Relaxed point defects in Sb8Se9S3 (P-1)

Each is one defect in a periodic cell, named by the atoms that it adds and removes. Nearby atoms may have rearranged, and its site needn't be the most stable one. Unless it was free, the lattice is the bulk crystal's, which may come from another functional.

One interstitial Cl atom (ClS12Sb32Se36, charge -1), relaxed in r2SCAN+rVV10:
81
Lattice="3.9864 -0.0752 11.9269 7.8904 11.5431 -0.0121 -7.9058 11.5371 0.0012" pbc="T T T"
Sb -1.095 21.071 0.244
Sb -5.03 9.479 0.254
Sb -0.912 9.589 0.295
Sb 2.902 9.63 0.333
S 2.944 4.576 0.491
Se -1.022 4.311 0.634
Se -1 15.862 0.622
S 2.916 16.014 0.553
S 0.845 22.383 1.175
S 0.983 10.868 1.401
Se -2.868 10.957 1.413
Se 4.883 10.976 1.526
Cl -5.024 13.198 1.52
Sb -3.028 6.178 1.65
Sb -3.089 17.682 1.612
Sb 1.005 6.211 1.687
Sb 0.923 17.811 1.71
Se -1.02 8.022 2.431
Se -1.06 19.602 2.435
Se 2.934 8.042 2.489
Se 2.918 19.658 2.489
Se 0.976 13.717 3.479
Se 4.936 13.764 3.499
Se -2.844 13.8 3.641
Se 0.814 2.204 3.677
Sb 2.949 11.972 4.236
Sb -1.038 11.871 4.307
Sb -4.939 12.09 4.261
Sb 6.837 11.874 4.352
Se -0.998 16.714 4.424
Se 2.946 16.674 4.417
Se 2.934 5.039 4.529
Se -1.005 5.154 4.453
Se 1.001 9.985 5.372
S -2.976 10.201 5.425
Se 0.994 21.573 5.366
S 4.903 10.066 5.506
Sb 4.908 15.349 5.648
Sb 0.961 15.359 5.616
Sb 0.921 3.806 5.793
Sb -2.94 15.379 5.79
Sb -1.015 7.72 6.273
Sb 2.98 7.828 6.322
Sb 6.915 7.828 6.274
Sb 2.983 19.336 6.3
S -0.943 12.84 6.576
S 6.826 12.847 6.605
Se 2.945 13.003 6.625
Se 2.96 1.575 6.669
Se 1.01 17.966 7.436
Se 0.961 6.438 7.498
Se 4.954 6.426 7.504
Se 4.912 17.919 7.516
Sb 0.955 11.086 7.731
Sb 4.941 11.141 7.725
Sb -2.904 11.187 7.669
Sb 8.88 11.1 7.751
Se -1.039 9.274 8.45
Se 2.944 9.28 8.518
Se 6.927 9.274 8.504
Se 2.979 20.869 8.463
Se 0.981 3.483 9.431
Se 4.993 3.499 9.445
Se 0.996 15.01 9.402
Se 4.981 15.036 9.419
Sb 6.985 5.406 10.148
Sb 2.905 16.742 10.125
Sb 3.03 5.226 10.153
Se -0.956 12.114 10.228
Sb 6.995 16.921 10.236
S 3.08 12.145 10.406
Se 6.917 12.099 10.371
S 10.71 12.133 10.372
Se 4.959 7.207 11.239
S 1.004 18.637 11.306
Se 4.951 18.851 11.281
S 0.975 7.143 11.354
Sb 4.896 13.446 11.53
Sb 4.871 1.674 11.557
Sb 1.051 13.227 11.638
Sb 8.92 13.411 11.57

One interstitial Cl atom (ClS12Sb32Se36, charge +1), relaxed in r2SCAN+rVV10:
81
Lattice="3.9864 -0.0752 11.9269 7.8904 11.5431 -0.0121 -7.9058 11.5371 0.0012" pbc="T T T"
Sb 4.453 13.802 0.04
Sb -0.668 20.762 0.248
Sb -4.82 9.595 0.302
Sb 2.668 9.45 0.384
Sb -1.095 9.5 0.381
S 3.003 4.522 0.631
S 2.764 16.022 0.633
Se -1.024 4.054 0.678
Se -1.055 15.973 0.736
S -6.768 10.774 1.247
S 0.766 10.77 1.417
Se -2.962 10.974 1.601
Sb -3.036 17.733 1.739
Sb -3.018 6.103 1.775
Sb 0.975 6.14 1.811
Cl 4.319 10.836 1.767
Sb 0.989 17.765 1.855
Se -1.086 7.93 2.516
Se 3.023 19.558 2.498
Se 2.778 7.997 2.597
Se -1.011 19.675 2.572
Se 0.951 2.082 3.458
Se -2.962 13.708 3.489
Se 0.954 13.685 3.455
Se 4.937 13.681 3.509
Sb -4.929 11.864 4.23
Sb -1.015 11.83 4.279
Sb 6.852 11.785 4.283
Sb 2.942 11.923 4.347
Se -1.023 16.671 4.441
Se -0.993 5.087 4.451
Se 2.928 5.053 4.483
Se 2.927 16.609 4.479
Se 0.967 9.934 5.38
S -2.957 10.029 5.373
Se 0.977 21.511 5.411
S 4.893 10.109 5.48
Sb 0.962 3.648 5.606
Sb -2.973 15.241 5.645
Sb 0.922 15.22 5.619
Sb 4.914 15.283 5.657
Sb 2.974 19.265 6.344
Sb -0.978 7.646 6.359
Sb 2.966 7.698 6.418
Sb 6.881 7.677 6.355
S 6.899 12.814 6.513
S -0.986 12.866 6.504
Se 2.971 1.425 6.587
Se 2.921 13.05 6.687
Se 4.915 17.842 7.544
Se 0.977 17.908 7.512
Se 0.995 6.294 7.571
Se 4.934 6.319 7.588
Sb -2.919 11.041 7.615
Sb 0.941 11.047 7.727
Sb 4.954 11.121 7.719
Sb 8.839 11.079 7.761
Se -1.006 9.204 8.522
Se 2.954 9.293 8.538
Se 6.88 9.268 8.529
Se 2.976 20.837 8.502
Se 5.174 3.543 9.491
Se 4.875 15.018 9.54
Se 1.022 15.056 9.498
Se 0.939 3.282 9.611
S 3.586 0.77 10.071
Sb 2.958 16.825 10.222
Sb 2.949 5.131 10.279
Sb 7.035 5.42 10.281
Sb 6.973 16.826 10.254
Se -0.764 12.065 10.373
S 2.893 12.143 10.467
Se 6.712 12.125 10.562
S 1.048 6.874 11.375
Se 4.886 7.175 11.356
Se 5.052 18.739 11.352
Se 9.974 11.597 11.488
S 1.01 18.802 11.488
Sb 5.184 1.9 11.571
Sb 1.088 13.409 11.637
Sb 4.715 13.353 11.646

One interstitial O atom (OS12Sb32Se36, charge -2), loosely relaxed in r2SCAN+rVV10:
81
Lattice="3.9864 -0.0752 11.9269 7.8904 11.5431 -0.0121 -7.9058 11.5371 0.0012" pbc="T T T"
Sb -1.054 9.166 0.228
Sb -5.129 9.585 0.236
Sb 3.073 9.572 0.266
Sb 0.729 12.978 0.348
Sb -2.618 13.079 0.306
Sb -0.992 21.09 0.347
S 3.006 16.068 0.539
Se -1.008 4.352 0.647
S 2.921 4.458 0.552
Se -0.985 15.821 0.563
S 1.151 10.703 1.413
S 0.885 22.381 1.404
O -0.949 12.823 1.545
Se -3.154 10.753 1.574
Se 4.981 10.951 1.585
Sb -3.017 17.602 1.608
Sb -3.075 6.176 1.676
Sb 1.062 6.192 1.713
Sb 0.97 17.712 1.664
Se -1.041 19.502 2.436
Se -0.971 8.018 2.532
Se 3.021 8.009 2.48
Se 2.859 19.585 2.462
Se 0.998 2.203 3.473
Se 4.975 13.833 3.522
Se -3.016 13.876 3.529
Se 1.096 13.883 3.545
Sb -0.945 12.215 3.8
Sb -4.906 11.942 4.298
Sb 3.019 12.01 4.269
Sb 6.881 11.976 4.292
Se -0.973 5.166 4.411
Se -0.988 16.704 4.433
Se 2.969 5.135 4.461
Se 2.962 16.704 4.486
Se 1.038 10.041 5.317
S -3.036 10.079 5.445
Se 0.978 21.592 5.37
S 4.932 10.237 5.465
Sb 0.98 3.78 5.628
Sb 4.96 15.422 5.721
Sb -2.965 15.471 5.77
Sb 0.979 15.564 5.84
Sb -0.956 7.81 6.245
Sb 6.887 7.783 6.249
Sb 2.957 7.926 6.322
Sb 3.055 19.573 6.265
S -0.999 12.845 6.387
S 6.924 12.963 6.54
Se 2.957 1.548 6.627
Se 2.973 13.106 6.637
Se 0.973 18.023 7.431
Se 4.965 18.012 7.45
Se 4.944 6.4 7.504
Se 1.016 6.479 7.465
Sb -2.866 11.235 7.626
Sb 0.85 11.275 7.594
Sb 4.933 11.226 7.72
Sb 8.822 11.142 7.785
Se -0.99 9.344 8.411
Se 6.879 9.299 8.44
Se 2.966 9.415 8.491
Se 2.953 20.914 8.518
Se 1.015 3.406 9.416
Se 4.988 3.441 9.447
Se 1.007 14.95 9.425
Se 5.05 14.958 9.467
Sb 3.017 16.623 10.04
Sb 6.859 16.741 10.112
Sb 3.011 5.17 10.153
Sb -0.748 16.793 10.172
Se -1.019 12.033 10.428
Se 7.08 11.976 10.401
S 10.888 12.164 10.494
S 3.043 12.174 10.563
Se 4.926 18.728 11.236
Se 4.938 7.286 11.301
S 1.021 18.561 11.307
S 1.096 7.292 11.441
Sb 4.973 1.796 11.566
Sb 8.936 13.323 11.59

One interstitial O atom (OS12Sb32Se36), loosely relaxed in r2SCAN+rVV10:
81
Lattice="3.9864 -0.0752 11.9269 7.8904 11.5431 -0.0121 -7.9058 11.5371 0.0012" pbc="T T T"
Sb -0.728 20.96 0.248
Sb -4.869 9.564 0.28
Sb -1.011 9.519 0.35
S 2.957 15.854 0.457
Se -0.981 4.225 0.606
S 2.974 4.452 0.603
Se -1.026 15.844 0.65
Sb 2.851 9.738 0.7
Se 5.498 11.376 0.95
S -6.773 10.757 1.35
S 0.761 10.835 1.518
Se -2.971 10.913 1.549
Sb -3.031 6.085 1.672
Sb -3.053 17.617 1.662
Sb 0.98 6.182 1.786
Sb 0.973 17.765 1.762
O 3.96 10.831 2.015
Se -1.085 7.931 2.469
Se 2.984 19.53 2.473
Se -1.001 19.573 2.46
Se 2.877 7.944 2.658
Se 0.958 2.093 3.441
Se 0.943 13.661 3.426
Se 4.919 13.693 3.443
Se -2.957 13.709 3.478
Sb 3.025 11.839 4.194
Sb 6.873 11.842 4.217
Sb -4.901 11.861 4.254
Sb -1.01 11.861 4.268
Se -1.031 5.078 4.402
Se 2.924 16.596 4.443
Se -1.022 16.657 4.409
Se 2.937 5.038 4.463
Se 0.963 9.929 5.364
S 4.886 10.105 5.427
Se 0.965 21.522 5.374
S -3.007 10.108 5.465
Sb 0.931 3.677 5.586
Sb 0.936 15.215 5.571
Sb 4.897 15.249 5.623
Sb -2.978 15.266 5.645
Sb -1.02 7.713 6.296
Sb 6.883 7.696 6.328
Sb 2.966 7.773 6.347
Sb 2.958 19.286 6.364
S -0.995 12.845 6.526
S 6.892 12.847 6.47
Se 2.936 1.47 6.587
Se 2.918 12.998 6.591
Se 4.922 6.321 7.534
Se 0.964 6.371 7.46
Se 0.963 17.902 7.496
Se 4.908 17.857 7.518
Sb -2.958 11.129 7.698
Sb 0.938 11.097 7.695
Sb 8.799 11.08 7.732
Sb 4.921 11.154 7.658
Se -1.045 9.249 8.465
Se 2.954 9.312 8.502
Se 6.858 9.267 8.49
Se 2.928 20.853 8.513
Se 1.056 3.474 9.259
Se 0.995 15.002 9.441
Se 4.93 15.024 9.428
Se 5.034 3.453 9.494
Sb 3.066 5.288 10.183
Sb 2.946 16.817 10.18
Sb 6.997 16.884 10.169
Sb 7.03 5.373 10.266
Se -0.919 12.05 10.382
Se 6.849 12.095 10.478
S 2.946 12.161 10.498
S 10.916 12.197 10.726
S 1.036 6.984 11.334
Se 4.981 7.2 11.34
Se 5.034 18.652 11.265
S 1.002 18.619 11.38
Sb 4.854 13.462 11.549
Sb 8.788 13.736 11.505
Sb 4.991 1.9 11.639
Sb 1.045 13.399 11.591

One interstitial O atom (OS12Sb32Se36, charge -1, atomic moments summing to 0.7 μB), relaxed in r2SCAN+rVV10:
81
Lattice="3.9864 -0.0752 11.9269 7.8904 11.5431 -0.0121 -7.9058 11.5371 0.0012" pbc="T T T"
Sb -1.055 9.141 0.199
Sb -5.144 9.617 0.235
Sb 3.084 9.602 0.247
Sb -2.608 13.066 0.346
Sb -1 21.117 0.339
Sb 0.726 12.965 0.378
S 3.017 16.076 0.541
Se -0.996 4.351 0.649
S 2.922 4.473 0.571
Se -0.977 15.767 0.616
S 1.16 10.688 1.403
S 0.881 22.4 1.403
Se -3.161 10.728 1.566
Se 4.985 10.969 1.58
O -0.95 12.777 1.562
Sb -3.005 17.625 1.617
Sb -3.047 6.182 1.661
Sb 1.05 6.205 1.707
Sb 0.969 17.725 1.653
Se 3.036 8.016 2.439
Se -1.028 19.523 2.434
Se 2.861 19.58 2.431
Se -0.966 8.038 2.531
Se 0.999 2.207 3.461
Se 4.962 13.828 3.512
Se -3.013 13.865 3.529
Se 1.082 13.857 3.546
Sb -0.956 12.197 3.829
Sb -4.92 11.947 4.299
Sb 3.015 11.991 4.28
Sb 6.873 11.981 4.297
Se -0.975 5.174 4.412
Se -0.99 16.712 4.421
Se 2.966 5.147 4.455
Se 2.955 16.706 4.457
Se 1.033 10.025 5.319
Se 0.973 21.583 5.369
S -3.049 10.055 5.454
S 4.939 10.235 5.465
Sb 0.977 3.777 5.619
Sb 4.95 15.427 5.696
Sb -2.972 15.485 5.765
Sb 0.979 15.576 5.816
Sb -0.96 7.802 6.254
Sb 6.893 7.787 6.264
Sb 2.958 7.927 6.336
Sb 3.052 19.582 6.284
S -1.005 12.827 6.408
S 6.925 12.969 6.541
Se 2.954 1.553 6.625
Se 2.969 13.103 6.639
Se 0.97 18.007 7.439
Se 4.947 6.391 7.515
Se 1.017 6.477 7.472
Se 4.957 18.005 7.455
Sb -2.874 11.231 7.62
Sb 0.858 11.261 7.594
Sb 4.922 11.221 7.721
Sb 8.822 11.14 7.773
Se -0.996 9.348 8.413
Se 6.877 9.307 8.447
Se 2.976 9.411 8.512
Se 2.936 20.907 8.533
Se 1.03 3.411 9.411
Se 1 14.949 9.429
Se 5.061 14.953 9.439
Se 4.997 3.443 9.45
Sb 3.026 16.574 10.128
Sb 6.878 16.736 10.109
Sb 3.014 5.177 10.154
Sb -0.769 16.791 10.189
Se 7.064 12.027 10.383
Se -1.001 12.066 10.403
S 10.891 12.177 10.493
S 3.038 12.203 10.575
Se 4.888 18.707 11.19
Se 4.964 7.298 11.287
S 1.06 18.535 11.286
S 1.094 7.291 11.413
Sb 4.972 1.806 11.578
Sb 8.939 13.341 11.596

One interstitial Al atom (AlS12Sb32Se36, charge +3), relaxed in r2SCAN+rVV10:
81
Lattice="3.9864 -0.0752 11.9269 7.8904 11.5431 -0.0121 -7.9058 11.5371 0.0012" pbc="T T T"
Sb -1.036 9.275 0.212
Sb -4.899 9.566 0.251
Sb 3.132 9.592 0.261
Sb -0.83 21.142 0.28
S 3.067 4.374 0.544
Se -0.801 4.136 0.57
Se -0.851 15.866 0.638
S 3.079 16.036 0.563
S -6.797 10.817 1.356
S 1.138 10.778 1.385
Se -2.87 10.866 1.444
Se 5.056 10.944 1.514
Sb 1.23 5.951 1.625
Sb -2.721 17.51 1.629
Sb -3.134 6.066 1.662
Sb 1.056 17.851 1.775
Se -0.953 19.561 2.438
Se -0.862 8.005 2.524
Se 3.058 8.029 2.534
Se 3.066 19.584 2.492
Al 1.088 9.271 3.05
Se 0.897 2.145 3.434
Se 0.896 13.724 3.417
Se -3.022 13.739 3.463
Se 4.912 13.79 3.472
Sb -5.012 11.914 4.199
Sb -1.162 11.914 4.291
Sb 6.786 11.866 4.298
Sb 2.958 12.064 4.257
Se -1.048 5.145 4.398
Se 2.877 5.125 4.425
Se -1.092 16.709 4.388
Se 2.908 16.667 4.451
Se 0.942 9.898 5.308
Se 0.899 21.512 5.35
S -3.052 10.175 5.43
S 4.833 10.165 5.466
Sb 0.892 3.741 5.578
Sb 0.897 15.277 5.56
Sb -3.052 15.377 5.621
Sb 4.884 15.345 5.656
Sb -1.042 7.692 6.268
Sb 6.833 7.761 6.331
Sb 2.923 7.815 6.43
Sb 2.918 19.318 6.354
S -1.042 12.886 6.549
S 6.847 12.896 6.524
Se 2.862 1.468 6.562
Se 2.855 13.102 6.613
Se 4.872 6.321 7.547
Se 0.92 6.378 7.483
Se 0.926 17.935 7.471
Se 4.881 17.904 7.543
Sb 8.723 11.145 7.674
Sb -3.128 11.159 7.68
Sb 4.822 11.156 7.709
Sb 0.653 11.273 7.948
Se -1.112 9.297 8.43
Se 6.789 9.296 8.488
Se 2.868 20.885 8.497
Se 2.851 9.379 8.558
Se 1.083 3.422 9.433
Se 5.124 3.446 9.372
Se 1.181 15.003 9.467
Se 5.135 15.073 9.462
Sb 3.185 5.214 10.091
Sb 7.103 16.849 10.143
Sb 3.085 16.903 10.15
Sb -0.722 16.866 10.19
Se -0.655 12.032 10.297
Se 6.998 12.032 10.431
S 3.196 12.204 10.545
S 3.056 0.687 10.561
Se 5.087 7.133 11.269
S 1.116 18.563 11.347
Se 5.063 18.762 11.285
S 1.226 7.171 11.444
Sb 4.929 2.037 11.582
Sb 1.222 13.33 11.635
Sb 9.005 13.399 11.63
Sb 5.071 13.485 11.564

One interstitial Al atom (AlS12Sb32Se36, charge +1), loosely relaxed in r2SCAN+rVV10:
81
Lattice="3.9864 -0.0752 11.9269 7.8904 11.5431 -0.0121 -7.9058 11.5371 0.0012" pbc="T T T"
Sb 2.741 9.641 0.327
Sb -1.005 9.602 0.35
Sb -4.857 9.669 0.38
S 2.991 15.737 0.499
Se -1.007 4.184 0.634
S 3.001 4.472 0.601
Al 6.13 9.072 0.678
Se -1.058 15.888 0.704
S -6.765 10.885 1.362
S 0.846 10.844 1.479
Se 4.765 10.87 1.47
Se -2.893 10.972 1.616
Sb -3.023 6.109 1.716
Sb 4.789 6.122 1.784
Sb 0.952 6.209 1.779
Sb 0.914 17.792 1.831
Se -1.084 7.956 2.464
Se 2.823 8.035 2.534
Se 2.975 19.554 2.512
Se -0.971 19.537 2.637
Se 0.956 2.125 3.437
Se 1.012 13.719 3.433
Se 4.919 13.717 3.429
Se -2.968 13.752 3.483
Sb 6.891 11.773 4.236
Sb -4.939 11.911 4.198
Sb 2.977 11.919 4.197
Sb -1.062 11.866 4.269
Se -1.006 5.09 4.396
Se 2.95 5.085 4.454
Se -1.004 16.606 4.481
Se 2.958 16.603 4.505
Se 0.967 21.564 5.329
Se 0.967 9.941 5.353
S 4.934 10.085 5.424
S -2.932 10.193 5.361
Sb 0.952 3.712 5.57
Sb 4.972 15.205 5.626
Sb 0.904 15.114 5.658
Sb -2.983 15.264 5.673
Sb 2.981 18.938 6.158
Sb -0.989 7.727 6.295
Sb 2.973 7.743 6.336
Sb 6.908 7.689 6.323
S 6.881 12.854 6.448
S -0.955 12.955 6.479
Se 2.934 1.458 6.573
Se 2.953 12.988 6.571
Se 4.942 6.345 7.545
Se 0.976 6.362 7.476
Se 4.922 17.843 7.542
Se 1 17.902 7.53
Sb -2.972 11.141 7.625
Sb 0.957 11.048 7.706
Sb 4.968 11.11 7.663
Sb 8.823 11.129 7.685
Se 2.94 20.902 8.345
Se -1.028 9.25 8.447
Se 2.959 9.301 8.495
Se 6.903 9.269 8.479
Se 1.035 3.353 9.418
Se 1.014 14.965 9.444
Se 5.077 3.47 9.491
Se 4.892 14.98 9.469
Sb 6.927 5.245 10.214
Sb 2.952 5.277 10.228
Sb 3.007 16.764 10.204
Sb 6.997 16.807 10.23
Se -0.867 12.065 10.407
S 3.144 0.775 10.539
S 2.946 12.135 10.516
Se 6.83 12.112 10.465
Sb 4.031 21.524 10.983
S 1.012 6.928 11.336
Se 4.9 7.122 11.292
Se 5.037 18.609 11.326
Sb 1.078 13.414 11.621
Sb 4.837 13.412 11.621
S 1.067 18.85 11.563
Sb 5.089 1.919 11.684
Sb 8.765 13.647 11.707

One interstitial Al atom (AlS12Sb32Se36, charge +2, atomic moments summing to 0.5 μB), relaxed in r2SCAN+rVV10:
81
Lattice="3.9864 -0.0752 11.9269 7.8904 11.5431 -0.0121 -7.9058 11.5371 0.0012" pbc="T T T"
Sb -4.955 9.535 0.278
Sb 2.784 9.509 0.265
Sb -1.018 9.556 0.299
Sb -0.898 21.016 0.273
Se -1.027 4.265 0.649
S 2.931 4.362 0.554
Se -1.017 15.765 0.635
S 2.923 15.969 0.582
S -6.911 10.78 1.333
S 0.916 10.79 1.368
Se -2.995 10.904 1.528
Se 4.9 10.902 1.504
Sb -3.084 17.429 1.583
Sb 0.783 6.022 1.698
Sb -3.014 6.221 1.741
Sb 1.182 17.519 1.679
Se -1.029 7.989 2.465
Se 2.927 8.025 2.538
Se -1.041 19.531 2.481
Se 2.926 19.541 2.483
Al 4.917 9.189 3.191
Se 4.985 13.762 3.437
Se 1.018 2.124 3.459
Se -2.906 13.683 3.511
Se 0.991 13.691 3.474
Sb 2.956 12.026 4.247
Sb -1.009 11.799 4.302
Sb -4.843 11.861 4.257
Sb 6.979 11.939 4.291
Se -0.934 5.117 4.419
Se 2.996 5.053 4.426
Se -0.973 16.625 4.39
Se 2.961 16.626 4.478
S 4.963 9.772 5.318
Se 1.055 9.973 5.375
S -2.934 10.134 5.435
Se 1.003 21.514 5.363
Sb 1.007 3.729 5.62
Sb 4.968 15.248 5.623
Sb -2.925 15.322 5.654
Sb 0.983 15.278 5.654
Sb -0.947 7.67 6.33
Sb 6.933 7.719 6.29
Sb 3.027 7.775 6.353
Sb 3.005 19.239 6.373
S -0.931 12.817 6.542
S 6.908 12.857 6.54
Se 2.975 1.433 6.609
Se 3.023 13.021 6.623
Se 1.006 6.34 7.524
Se 4.975 6.305 7.49
Se 1.033 17.884 7.524
Se 4.975 17.855 7.543
Sb -2.881 11.138 7.69
Sb 0.989 11.093 7.715
Sb 8.923 11.093 7.703
Sb 5.035 11.099 8.032
Se 6.926 9.215 8.502
Se -0.971 9.257 8.476
Se 3.017 9.282 8.547
Se 3.004 20.852 8.496
Se 0.996 3.474 9.432
Se 0.993 14.95 9.443
Se 4.96 3.434 9.478
Se 4.992 15.001 9.476
Sb 2.941 16.752 10.149
Sb 3.003 5.253 10.155
Sb 7.002 5.304 10.205
Sb 6.973 16.918 10.211
Se 6.898 12.032 10.367
Se -0.967 12.059 10.382
S 10.842 12.148 10.521
S 2.962 12.172 10.523
Se 4.97 7.191 11.328
S 0.978 18.521 11.348
Se 4.918 18.724 11.334
S 1.008 7.051 11.374
Sb 8.968 13.478 11.541
Sb 4.928 1.803 11.591
Sb 1.018 13.388 11.645
Sb 4.908 13.369 11.577

One interstitial Mg atom (MgS12Sb32Se36, charge +2), loosely relaxed in r2SCAN+rVV10:
81
Lattice="3.9864 -0.0752 11.9269 7.8904 11.5431 -0.0121 -7.9058 11.5371 0.0012" pbc="T T T"
Sb 2.994 9.729 0.215
Sb -0.947 9.794 0.215
Sb -4.938 9.545 0.265
Sb -0.923 21.085 0.274
S -4.785 15.784 0.562
S 3.031 16.019 0.627
Se -0.944 4.198 0.706
Se -0.98 15.869 0.673
S -6.879 10.799 1.326
S 1.026 10.934 1.312
Se -2.988 10.971 1.497
Se 5.019 10.974 1.486
Sb -3.024 6.162 1.697
Sb -2.922 17.736 1.685
Sb 1.011 6.854 1.847
Sb 1.041 17.758 1.757
Mg 1.297 4.069 2.225
Se -1.042 8.277 2.487
Se 3.05 8.296 2.547
Se -0.988 19.563 2.458
Se 2.99 19.594 2.488
Se -2.982 13.667 3.42
Se 0.952 13.686 3.418
Se 4.936 13.676 3.456
Se 0.929 1.976 3.603
Sb -1.01 11.838 4.24
Sb 2.916 11.921 4.202
Sb -4.865 11.74 4.253
Sb 6.712 11.67 4.308
Se 2.837 5.012 4.386
Se -0.943 5.06 4.386
Se -1.036 16.628 4.4
Se 2.951 16.607 4.43
Se 0.967 9.984 5.348
Se 0.962 21.452 5.342
S -2.962 10.102 5.423
S 4.872 10.099 5.456
Sb -2.99 15.17 5.57
Sb 0.941 15.246 5.581
Sb 4.922 15.24 5.598
Sb 0.927 3.695 5.717
Sb 6.866 7.641 6.304
Sb -1.001 7.673 6.312
Sb 2.964 19.225 6.327
Sb 2.957 7.742 6.393
S 6.865 12.777 6.509
S -1.031 12.903 6.457
Se 2.958 1.395 6.568
Se 2.935 13.012 6.567
Se 0.981 6.32 7.497
Se 4.89 6.291 7.529
Se 4.933 17.837 7.506
Se 0.961 17.88 7.488
Sb 8.836 11.013 7.702
Sb -2.961 11.118 7.674
Sb 0.93 11.077 7.702
Sb 4.957 11.165 7.693
Se -1.012 9.237 8.455
Se 6.857 9.238 8.46
Se 2.924 9.314 8.503
Se 2.968 20.816 8.474
Se 5.051 3.418 9.443
Se 1.069 15 9.409
Se 1.1 3.476 9.481
Se 5.043 15.052 9.481
Sb 3.108 5.203 10.244
Sb 3.043 16.816 10.186
Sb 7.045 5.278 10.271
Se -0.87 12.057 10.344
Sb 7.095 16.927 10.274
Se 6.995 12.126 10.368
S 3.06 12.198 10.528
S 10.906 12.152 10.468
Se 5.03 7.326 11.283
Se 5 18.746 11.3
S 1.106 7.054 11.375
S 1.011 18.6 11.358
Sb 4.991 1.757 11.514
Sb 9.035 13.424 11.634
Sb 1.071 13.475 11.61
Sb 4.992 13.452 11.591

One interstitial Mg atom (MgS12Sb32Se36), loosely relaxed in r2SCAN+rVV10:
81
Lattice="3.9864 -0.0752 11.9269 7.8904 11.5431 -0.0121 -7.9058 11.5371 0.0012" pbc="T T T"
Sb -1.085 10.025 0.112
Sb -4.929 9.591 0.346
Sb -0.808 21.183 0.368
S 2.897 15.695 0.491
Se -1.005 15.787 0.636
Se -0.982 4.212 0.669
S 2.943 4.444 0.677
Mg 3.721 9.061 0.729
S 0.806 10.876 1.381
S -6.792 10.835 1.465
Se 5.181 10.994 1.499
Se -3.096 11.024 1.61
Sb 4.745 6.028 1.843
Sb -2.936 6.235 1.779
Sb 0.967 17.791 1.783
Sb 0.885 6.262 1.85
Se -1.09 8.043 2.412
Se -0.961 19.537 2.493
Se 2.978 19.569 2.53
Se 2.901 7.876 2.768
Se 1.055 2.134 3.467
Se -2.838 13.735 3.518
Se 1.021 13.676 3.454
Se 5.015 13.718 3.479
Sb -0.941 11.832 4.238
Sb 6.929 11.836 4.236
Sb 3.086 11.85 4.193
Sb -4.858 11.894 4.257
Se -0.927 5.072 4.443
Se -0.934 16.629 4.477
Se 3.013 16.587 4.464
Se 3.043 4.975 4.583
Se 1.078 9.916 5.336
S 4.962 10.14 5.336
Se 1.079 21.544 5.338
S -2.902 10.075 5.429
Sb 1.064 15.182 5.627
Sb 1.007 3.618 5.667
Sb 4.997 15.273 5.652
Sb -2.895 15.152 5.757
Sb 6.972 7.447 6.163
Sb -0.927 7.66 6.273
Sb 3.042 7.665 6.306
Sb 3.039 19.285 6.343
S -0.898 12.808 6.498
S 6.983 12.842 6.496
Se 2.99 12.963 6.544
Se 3.046 1.484 6.614
Se 1.052 6.336 7.494
Se 1.05 17.895 7.514
Se 4.988 17.867 7.524
Se 5.04 6.309 7.565
Sb 5.031 11.088 7.614
Sb 1.042 11.021 7.699
Sb -2.829 11.075 7.672
Sb 8.92 11.083 7.699
Se 6.976 9.267 8.346
Se 3.056 9.265 8.439
Se -0.933 9.207 8.461
Se 3.023 20.836 8.495
Se 1.094 3.377 9.435
Se 0.981 14.99 9.448
Se 4.856 14.993 9.414
Se 5.066 3.479 9.514
Sb 3.013 5.212 10.222
Sb 2.97 16.748 10.162
Se 6.944 12.377 10.282
Sb 7.058 16.84 10.276
Sb 6.959 5.404 10.352
Se -0.965 12.036 10.37
S 3.11 0.618 10.528
S 2.864 12.202 10.607
Sb 5.864 10.071 11.012
Se 4.919 7.122 11.347
Se 5.029 18.66 11.297
S 0.98 6.921 11.354
Sb 4.994 1.864 11.605
Sb 0.956 13.448 11.626
S 0.948 18.631 11.56
Sb 9.09 13.432 11.662
Sb 4.992 13.79 11.726
